Relaxed structures: amorphous Ta38Ti37Ni25

A learned potential made each cell by melting and quenching, and DFT then relaxed it at 0 K.

A cell of the glass, with its volume free (25 Ni, 38 Ta and 37 Ti atoms), relaxed in r2SCAN:
100
Lattice="11.6604 0 0 0 11.6604 0 0 0 11.6604" pbc="T T T"
Ni 9.278 8.841 0.117
Ti 10.755 4.078 0.383
Ti 7.195 7.208 0.744
Ti 10.561 6.941 0.797
Ti 7.217 9.86 0.833
Ni 7.332 0.628 0.932
Ta 4.216 6.946 1.021
Ti 8.554 2.574 1.054
Ni 8.565 5.301 1.063
Ta 11.413 9.807 1.136
Ti 4.966 11.515 1.274
Ti 1.576 2.875 1.355
Ti 2.199 11.63 1.36
Ta 1.674 7.832 1.481
Ni 4.016 2.182 1.607
Ta 5.919 4.56 1.625
Ta 11.196 0.929 1.71
Ni 2.994 4.967 2.022
Ni 9.131 10.892 2.105
Ni 0.586 5.354 2.222
Ni 5.938 8.601 2.449
Ni 10.607 3.217 2.667
Ti 8.895 8.526 2.688
Ti 6.226 2.056 2.93
Ti 3.65 9.432 2.952
Ni 6.782 11.168 3.022
Ni 8.225 3.926 3.121
Ni 7.578 6.374 3.084
Ni 1.3 9.991 3.209
Ta 10.041 5.646 3.252
Ni 11.49 7.841 3.262
Ti 8.826 1.212 3.51
Ta 2.033 0.941 3.649
Ti 4.899 6.405 3.574
Ni 4.454 0.508 3.676
Ti 3.855 3.542 3.708
Ti 2.148 6.586 3.922
Ti 10.74 10.559 4.022
Ni 6.102 4.435 4.147
Ta 1.077 3.687 4.167
Ni 11.207 1.577 4.342
Ni 5.395 10.068 4.575
Ta 6.809 8.045 4.819
Ti 8.136 10.28 4.996
Ni 7.593 2.788 5.075
Ni 3.792 8.208 5.136
Ta 9.838 7.774 5.201
Ta 9.961 3.618 5.315
Ti 7.853 5.47 5.519
Ti 1.006 8.846 5.493
Ta 6.277 0.705 5.597
Ta 0.153 5.81 5.746
Ta 3.266 1.874 5.906
Ta 0.737 0.084 6.023
Ta 9.483 0.902 6.172
Ta 2.823 4.815 6.173
Ta 3.369 10.652 6.168
Ta 5.292 6.528 6.361
Ta 5.43 3.573 6.461
Ta 10.345 9.957 6.785
Ta 0.734 2.889 7.01
Ti 5.767 9.739 7.008
Ti 2.821 7.692 7.342
Ta 8.151 8.002 7.384
Ti 7.818 2.809 7.521
Ta 9.661 5.587 7.604
Ti 11.481 7.553 7.855
Ta 5.165 0.905 8.104
Ta 7.983 11.058 8.057
Ti 7.016 5.439 8.249
Ti 1.143 9.794 8.249
Ta 2.141 0.651 8.333
Ti 3.305 3.063 8.429
Ta 10.81 0.526 8.578
Ti 1.293 5.224 8.643
Ti 4.202 5.449 8.59
Ta 10.365 3.33 8.838
Ta 3.839 10.018 8.98
Ti 5.723 7.837 9.094
Ni 5.824 3.353 9.191
Ti 10.199 9.529 9.503
Ta 8.069 1.539 9.818
Ti 8.854 6.962 10.003
Ni 7.639 9.245 9.96
Ta 1.115 2.734 10.149
Ni 10.895 5.56 10.077
Ta 3.098 7.323 10.135
Ta 6.051 11.233 10.341
Ta 8.289 4.249 10.447
Ti 0.58 8.129 10.603
Ta 3.536 1.097 10.68
Ta 5.845 5.594 10.8
Ti 0.676 11.498 10.774
Ni 10.458 1.914 11.01
Ta 3.568 4.047 11.221
Ni 5.35 8.758 11.326
Ti 9.423 11.393 11.254
Ti 5.872 2.4 11.477
Ti 1.365 5.545 11.495
Ti 3.073 9.785 11.547

A cell of the glass, with its volume free (25 Ni, 38 Ta and 37 Ti atoms), relaxed in r2SCAN:
100
Lattice="11.6753 0 0 0 11.6753 0 0 0 11.6753" pbc="T T T"
Ti 9.535 6.174 0.012
Ta 4.902 4.72 0.247
Ti 0.515 2.069 0.293
Ta 9.757 3.322 0.316
Ti 7.561 8.469 0.383
Ni 0.489 4.753 0.591
Ta 3.905 10.186 0.782
Ta 0.493 10.83 0.928
Ta 4.588 1.742 0.994
Ti 6.619 11.32 1.154
Ti 9.477 0.542 1.264
Ta 0.156 7.234 1.301
Ta 7.61 4.678 1.484
Ti 2.628 3.739 1.603
Ta 3.073 6.827 1.677
Ni 8.732 10.063 1.779
Ta 5.816 6.952 2.131
Ni 9.122 7.522 2.104
Ni 1.868 9.29 2.135
Ni 6.707 2.333 2.313
Ta 2.408 0.772 2.542
Ta 10.374 5.112 2.482
Ni 11.449 0.82 2.577
Ni 0.321 3.128 2.595
Ni 6.418 9.397 2.608
Ti 10.803 9.285 2.853
Ni 4.918 11.291 2.874
Ti 5.193 4.285 2.953
Ni 1.261 5.38 3.003
Ti 9.282 2.593 3.139
Ta 3.946 9.025 3.533
Ti 1.35 7.739 3.825
Ta 7.473 0.496 3.9
Ta 8.04 6.081 3.864
Ni 2.673 3.253 3.955
Ta 4.659 1.671 4.127
Ti 8.336 9.018 4.172
Ta 3.739 6.221 4.32
Ta 1.166 10.759 4.317
Ti 10.082 11.55 4.284
Ni 6.038 7.85 4.532
Ti 10.6 6.907 4.615
Ti 0.196 1.961 4.728
Ti 7.027 3.48 4.796
Ni 3.533 11.175 4.985
Ti 10.278 4.27 5.134
Ti 5.899 10.368 5.157
Ti 1.396 4.749 5.35
Ti 10.974 9.313 5.775
Ta 4.374 3.807 5.976
Ta 9.073 1.979 6.112
Ti 2.398 1.52 6.194
Ti 6.125 6.151 6.184
Ni 8.475 5.172 6.347
Ti 1.531 7.479 6.313
Ti 8.394 10.91 6.263
Ta 6.181 1.21 6.369
Ta 4.221 8.613 6.444
Ni 6.974 8.629 6.666
Ni 3.765 6.132 6.839
Ti 8.993 7.517 6.78
Ta 1.972 10.162 6.952
Ta 11.346 0.138 7.051
Ta 11.615 3 7.297
Ni 4.287 11.335 7.269
Ta 11.416 5.872 7.481
Ta 6.655 3.675 7.626
Ta 2.197 4.377 8.072
Ti 4.195 2.119 8.214
Ta 6.338 10.423 8.243
Ta 9.341 3.888 8.362
Ni 7.327 6.078 8.422
Ta 0.097 8.653 8.467
Ta 9.475 10.136 8.517
Ni 2.461 0.329 8.56
Ta 7.744 1.218 8.649
Ti 5.611 7.742 8.73
Ta 2.573 7.324 8.761
Ta 4.604 5.168 9.136
Ni 1.108 1.988 9.268
Ta 9.595 6.839 9.275
Ti 3.527 9.88 9.373
Ni 7.826 8.545 9.589
Ti 10.242 1.567 9.831
Ti 0.341 11.036 9.776
Ti 11.565 4.255 9.97
Ni 5.617 2.892 10.106
Ta 5.284 0.377 10.31
Ti 7.56 4.422 10.304
Ni 0.16 6.805 10.397
Ti 2.954 3.117 10.538
Ni 5.903 9.6 10.71
Ti 8.177 11.092 10.68
Ti 2.331 5.675 10.944
Ni 6.725 6.533 10.9
Ta 4.328 7.612 11.048
Ta 2.522 0.423 11.144
Ti 1.716 8.746 11.151
Ti 10.313 9.111 11.247
Ti 7.352 1.961 11.632

A cell of the glass, with its volume free (25 Ni, 38 Ta and 37 Ti atoms), relaxed in r2SCAN:
100
Lattice="11.6728 0 0 0 11.6728 0 0 0 11.6728" pbc="T T T"
Ta 4.907 0.901 0.215
Ta 11.382 5.758 0.175
Ta 6.893 7.088 0.203
Ta 5.657 9.595 0.209
Ni 9.633 7.762 0.654
Ta 7.49 11.669 0.705
Ni 4.849 5.594 0.826
Ti 2.507 1.814 0.913
Ta 6.634 3.224 1.004
Ti 10.138 10.655 1.069
Ta 9.26 1.902 1.211
Ta 8.823 5.044 1.194
Ti 3.043 10.675 1.224
Ta 2.331 4.493 1.428
Ti 3.635 7.953 1.495
Ti 0.547 9.113 1.512
Ni 1.55 6.816 1.551
Ni 7.823 9.205 1.639
Ti 11.402 3.429 1.87
Ni 4.443 3.204 2.115
Ta 0.812 0.437 2.24
Ni 10.893 6.469 2.507
Ni 8.28 6.924 2.627
Ni 6.359 1.334 2.664
Ti 5.982 7.619 2.88
Ta 5.461 10.358 2.891
Ti 9.883 8.529 3.131
Ti 3.929 0.879 3.174
Ta 6.69 5.028 3.243
Ni 10.393 1.149 3.285
Ta 8.511 11.254 3.286
Ta 3.772 5.687 3.408
Ni 2.432 10.162 3.516
Ti 8.165 2.635 3.748
Ti 0.847 5.151 3.804
Ta 1.295 7.898 3.755
Ti 2.33 2.957 3.908
Ni 7.528 9.132 4.076
Ta 11.34 10.476 4.102
Ta 9.727 5.07 4.222
Ti 5.259 3.131 4.516
Ta 3.96 8.271 4.605
Ta 11.365 2.734 4.764
Ta 1.552 0.496 5.144
Ta 6.631 0.199 5.178
Ti 8.004 6.988 5.241
Ni 11.024 7.249 5.19
Ti 3.971 10.81 5.441
Ta 9.37 0.784 5.759
Ta 5.207 5.982 5.774
Ta 9.42 9.599 5.775
Ni 3.128 4.268 5.853
Ta 7.398 4.3 5.897
Ta 2.313 6.621 6.133
Ti 6.341 9.029 6.172
Ti 1.533 9.33 6.191
Ni 9.616 3.27 6.335
Ti 4.03 1.796 6.479
Ta 0.159 4.934 6.491
Ni 1.59 2.485 6.582
Ni 9.469 5.955 6.931
Ti 11.325 11.238 7.164
Ti 7.081 1.783 7.329
Ti 11.005 7.85 7.572
Ta 3.966 8.678 7.555
Ta 5.345 11.154 7.664
Ti 2.417 11.633 7.663
Ti 5.472 3.89 7.945
Ta 6.964 6.418 7.872
Ti 8.219 10.831 7.904
Ni 8.625 8.358 7.967
Ti 11.568 2.654 8.247
Ni 9.344 1.642 8.302
Ti 2.503 4.114 8.37
Ti 8.675 4.14 8.371
Ta 1.891 7.396 8.753
Ni 1.219 9.775 8.812
Ti 4.466 6.08 8.948
Ni 4.749 1.519 9.042
Ta 11.526 5.438 9.118
Ni 10.447 10.006 9.166
Ni 0.169 0.533 9.255
Ti 6.274 8.649 9.302
Ti 2.495 1.356 9.861
Ti 6.572 11.352 9.93
Ti 9.073 6.557 9.952
Ta 3.67 10.283 10.036
Ta 7.111 2.279 10.19
Ti 6.837 4.893 10.301
Ta 9.534 0.429 10.37
Ti 11.344 8.219 10.528
Ni 4.243 7.793 10.567
Ta 9.834 3.607 10.732
Ti 8.489 9.363 10.696
Ta 1.127 3.498 10.824
Ta 4.205 3.577 10.823
Ti 2.493 5.968 10.894
Ni 2.011 8.654 11.202
Ti 0.793 10.933 11.156
Ni 11.522 1.482 11.59

A cell of the glass, with its volume free (25 Ni, 38 Ta and 37 Ti atoms), relaxed in r2SCAN:
100
Lattice="11.6767 0 0 0 11.6767 0 0 0 11.6767" pbc="T T T"
Ti 10.331 9.658 0.125
Ta 7.878 8.236 0.411
Ni 0.513 0.131 0.476
Ni 9.853 6.381 0.498
Ta 9.061 3.558 0.8
Ti 1.473 9.524 0.89
Ta 6.303 3.729 1.027
Ti 0.13 5.017 1.009
Ta 2.414 6.602 1.042
Ti 1.74 2.328 1.104
Ta 5.482 6.775 1.154
Ta 5.784 10.04 1.156
Ta 9.885 0.763 1.355
Ni 0.003 7.656 1.548
Ni 4.399 1.814 1.723
Ni 3.727 8.75 1.677
Ti 8.022 5.825 1.97
Ta 3.791 4.443 2.074
Ti 3.348 11.359 2.113
Ti 7.037 0.985 2.254
Ta 8.409 10.243 2.361
Ni 1.509 4.374 2.862
Ti 9.653 7.764 2.894
Ti 0.805 0.294 3.001
Ta 11.186 2.692 3.042
Ta 11.023 9.931 2.958
Ta 6.831 7.955 3.323
Ta 10.312 5.129 3.431
Ta 8.173 3.243 3.45
Ti 0.986 6.553 3.547
Ta 6.045 5.294 3.703
Ta 3.816 6.885 3.679
Ta 1.915 9.068 3.748
Ta 2.642 2.197 3.824
Ti 5.447 2.781 3.821
Ni 4.982 0.485 3.965
Ta 4.714 9.603 3.973
Ta 9.687 0.609 4.193
Ni 6.897 10.694 4.355
Ni 11.233 8.028 4.95
Ta 2.779 11.377 5.035
Ta 9.079 9.666 5.144
Ti 0.881 3.971 5.246
Ti 8.394 6.139 5.209
Ta 3.622 4.534 5.401
Ta 7.236 1.234 5.455
Ta 0.349 1.367 5.6
Ta 9.661 3.255 5.769
Ni 2.116 6.723 5.813
Ti 0.046 10.274 5.827
Ti 6.852 8.583 6.12
Ta 11.158 5.87 6.192
Ti 5.395 6.394 6.165
Ti 4.492 1.927 6.317
Ti 3.377 8.784 6.256
Ta 6.659 3.812 6.493
Ti 5.151 10.959 6.628
Ta 9.597 0.405 7.002
Ni 2.123 2.317 7.1
Ni 7.544 10.594 7.214
Ta 9.88 7.986 7.321
Ni 1.713 4.942 7.476
Ta 1.945 11.037 7.596
Ta 11.376 3.376 7.902
Ta 8.891 5.174 7.886
Ta 1.039 8.171 7.888
Ni 5.404 8.347 7.885
Ni 7.51 7.16 8.029
Ni 0.099 0.793 8.161
Ti 6.461 1.162 8.223
Ti 3.795 3.848 8.303
Ti 3.441 6.678 8.262
Ni 5.818 5.673 8.526
Ti 8.765 2.601 8.628
Ni 11.405 6.07 8.635
Ni 3.506 9.501 8.743
Ti 10.838 10.031 8.797
Ti 3.884 0.765 9.027
Ni 8.383 0.017 9.24
Ti 8.143 9.158 9.184
Ti 5.709 10.436 9.532
Ti 1.505 2.07 9.744
Ta 6.306 3.46 9.672
Ni 9.518 7.226 9.874
Ti 1.731 5.027 10.139
Ti 1.517 10.635 10.116
Ti 10.469 0.79 10.247
Ta 10.388 4.603 10.294
Ti 5.746 7.893 10.26
Ti 3.014 8.038 10.633
Ti 4.51 5.479 10.694
Ti 7.609 5.737 10.731
Ti 0.211 7.415 10.732
Ni 8.009 1.856 11.046
Ta 3.846 2.992 11.071
Ni 3.928 10.214 11.193
Ta 5.643 0.921 11.327
Ni 2.929 0.676 11.454
Ti 7.988 11.036 11.458
Ni 11.374 2.668 11.621

A cell of the glass, with its volume free (25 Ni, 38 Ta and 37 Ti atoms), relaxed in r2SCAN:
100
Lattice="11.6729 0 0 0 11.6729 0 0 0 11.6729" pbc="T T T"
Ta 7.567 0.739 0.143
Ti 4.928 4.567 0.14
Ti 5.556 7.384 0.256
Ni 7.567 5.455 0.424
Ti 8.855 3.299 0.504
Ta 10.384 0.606 0.708
Ta 10.632 5.765 0.785
Ta 1.011 10.408 0.93
Ti 1.316 1.494 0.992
Ta 1.754 4.431 0.979
Ni 3.506 6.427 1.029
Ta 10.699 8.641 0.978
Ti 3.629 9.305 1.101
Ta 3.798 2.288 1.536
Ta 6.441 3.073 1.712
Ti 5.624 0.094 1.878
Ti 8.351 7.502 2.217
Ti 8.56 10.487 2.163
Ta 10.984 3.062 2.259
Ti 1.171 7.049 2.343
Ti 6.153 9.099 2.268
Ta 6.093 5.968 2.632
Ta 2.859 11.606 2.638
Ta 8.475 1.619 2.874
Ti 8.757 4.551 3.012
Ta 3.68 4.607 3.137
Ta 3.82 7.541 3.232
Ta 11.615 0.335 3.301
Ta 10.404 6.705 3.602
Ta 1.846 2.402 3.699
Ta 1.713 9.302 3.728
Ta 10.584 9.418 3.741
Ti 0.714 4.839 3.777
Ni 4.382 10.043 3.751
Ni 6.833 11.357 3.99
Ti 4.848 1.489 4.125
Ta 6.279 3.781 4.354
Ni 5.839 8.057 4.598
Ti 7.885 9.284 4.662
Ni 2.42 6.319 4.839
Ti 7.626 6.245 4.897
Ti 10.5 2.641 5.08
Ti 9.43 11.618 5.128
Ni 7.383 1.621 5.184
Ni 10.267 5.126 5.549
Ti 4.859 6.02 5.503
Ni 8.389 3.739 5.719
Ti 0.547 7.554 5.665
Ni 5.546 10.192 5.719
Ti 3.205 11.598 5.693
Ta 3.507 3.367 5.751
Ni 9.329 7.478 5.831
Ti 0.519 10.637 5.783
Ta 3.378 8.761 6.198
Ta 1.194 1.742 6.42
Ni 5.527 0.823 6.518
Ta 0.941 4.63 6.578
Ni 7.564 11.042 6.669
Ti 9.728 9.362 7.042
Ta 5.883 3.198 7.104
Ni 2.98 6.022 7.124
Ti 6.593 8.211 7.097
Ti 8.244 1.766 7.354
Ti 8.005 5.303 7.477
Ti 10.661 6.321 7.631
Ta 10.656 0.294 7.693
Ni 5.209 5.387 7.85
Ti 10.378 3.474 7.902
Ni 0.229 9.117 7.865
Ta 4.942 10.493 8.138
Ta 3.539 1.444 8.226
Ni 2.726 3.905 8.218
Ni 4.434 7.666 8.157
Ta 2.049 10.773 8.154
Ti 1.692 7.415 8.494
Ni 8.54 7.554 8.626
Ni 0.77 2.494 8.708
Ta 7.977 10.452 9.005
Ta 6.261 0.947 9.239
Ni 4.9 3.539 9.438
Ni 6.324 8.494 9.514
Ti 0.639 5.083 9.594
Ti 6.513 6.072 9.722
Ta 9.389 1.449 9.844
Ta 3.537 5.753 9.844
Ti 7.235 3.34 9.893
Ta 9.365 5.155 9.937
Ti 10.725 10.302 9.931
Ta 10.799 7.587 9.986
Ti 3.729 8.82 10.094
Ti 0.76 0.629 10.176
Ni 1.336 9.495 10.3
Ta 2.651 2.836 10.554
Ti 3.403 11.659 11.046
Ta 11.342 3.131 11.118
Ti 8.304 7.844 11.149
Ni 5.169 1.867 11.215
Ti 5.936 10.156 11.197
Ta 1.572 7.192 11.376
Ni 8.898 10.239 11.406

A cell of the glass, with its volume free (25 Ni, 38 Ta and 37 Ti atoms), relaxed in r2SCAN:
100
Lattice="11.674 0 0 0 11.674 0 0 0 11.674" pbc="T T T"
Ta 10.918 10.169 0.086
Ti 3.573 1.283 0.435
Ta 6.246 2.405 0.488
Ta 3.719 4.297 0.601
Ta 0.842 5.316 0.605
Ti 6.204 9.4 0.678
Ti 4.832 6.849 0.778
Ni 4.049 10.681 0.859
Ni 2.536 6.941 1.443
Ta 8.881 8.605 1.432
Ni 1.226 0.058 1.517
Ti 9.244 5.694 1.506
Ta 10.772 1.202 1.705
Ta 8.666 2.803 1.702
Ta 8.331 11.387 1.656
Ti 1.556 2.629 1.781
Ta 11.449 7.5 1.839
Ti 6.537 4.689 1.87
Ti 1.655 9.479 1.92
Ni 10.992 4.292 2.185
Ta 5.703 0.284 2.436
Ta 4.226 8.977 2.694
Ta 4.331 3.053 2.899
Ti 6.931 7.138 2.911
Ni 4.401 5.902 2.977
Ta 10.72 10.131 3.032
Ta 1.93 4.981 3.201
Ni 6.58 9.586 3.225
Ta 3.178 0.232 3.271
Ni 9.404 7.448 3.619
Ti 7.042 2.367 3.819
Ni 2.53 7.262 3.798
Ti 0.627 0.436 4.022
Ti 11.155 3.123 4.071
Ta 8.627 4.68 4.109
Ni 0.347 8.233 4.227
Ta 9.496 0.919 4.374
Ti 11.078 5.962 4.533
Ti 8.472 9.749 4.454
Ta 2.196 2.619 4.728
Ta 2.297 9.579 4.767
Ta 6.087 4.95 4.861
Ta 4.841 7.664 4.96
Ta 4.956 10.684 5.081
Ti 4.853 1.8 5.294
Ti 3.53 4.893 5.544
Ni 10.23 8.432 5.578
Ta 8 7.01 5.812
Ti 11.082 10.712 6.041
Ti 7.367 0.11 6.132
Ni 7.387 2.631 6.19
Ti 1.987 7.064 6.221
Ni 6.642 9.085 6.174
Ta 0.031 1.73 6.322
Ti 2.554 0.067 6.367
Ta 0.787 4.567 6.498
Ti 9.759 3.699 6.563
Ni 0.63 8.887 6.94
Ni 9.301 1.129 7.047
Ta 3.677 9.336 7.221
Ti 5.249 3.648 7.337
Ti 5.436 6.609 7.323
Ta 10.546 6.743 7.362
Ti 9.04 9.42 7.437
Ta 2.811 2.464 7.551
Ti 7.617 4.84 7.62
Ta 5.126 0.543 7.806
Ni 0.96 0.469 8.22
Ti 2.981 5.035 8.434
Ti 6.36 9.665 8.382
Ni 1.309 7.299 8.639
Ti 0.193 2.861 8.686
Ni 7.882 11.552 8.727
Ti 7.303 2.169 8.82
Ta 8.018 7.185 8.797
Ta 10.405 11.387 8.892
Ni 9.774 4.809 8.967
Ti 1.31 9.906 9.048
Ni 9.641 2.386 9.145
Ni 10.792 8.674 9.176
Ti 3.663 7.667 9.274
Ni 2.822 0.797 9.6
Ti 0.278 5.438 9.555
Ta 4.688 2.581 9.818
Ti 5.587 5.298 9.881
Ta 4.077 10.445 9.876
Ni 5.826 8.141 10.153
Ta 8.424 9.667 10.488
Ta 1.933 3.259 10.584
Ti 8.124 4.307 10.743
Ni 2.757 6.043 10.721
Ta 6.298 0.114 10.825
Ta 0.511 0.907 10.857
Ti 10.112 7.063 10.92
Ti 9.088 1.033 11.045
Ti 1.167 8.012 11.119
Ti 10.757 3.436 11.337
Ni 1.987 10.546 11.261
Ni 3.541 8.586 11.546
Ta 7.389 6.825 11.625
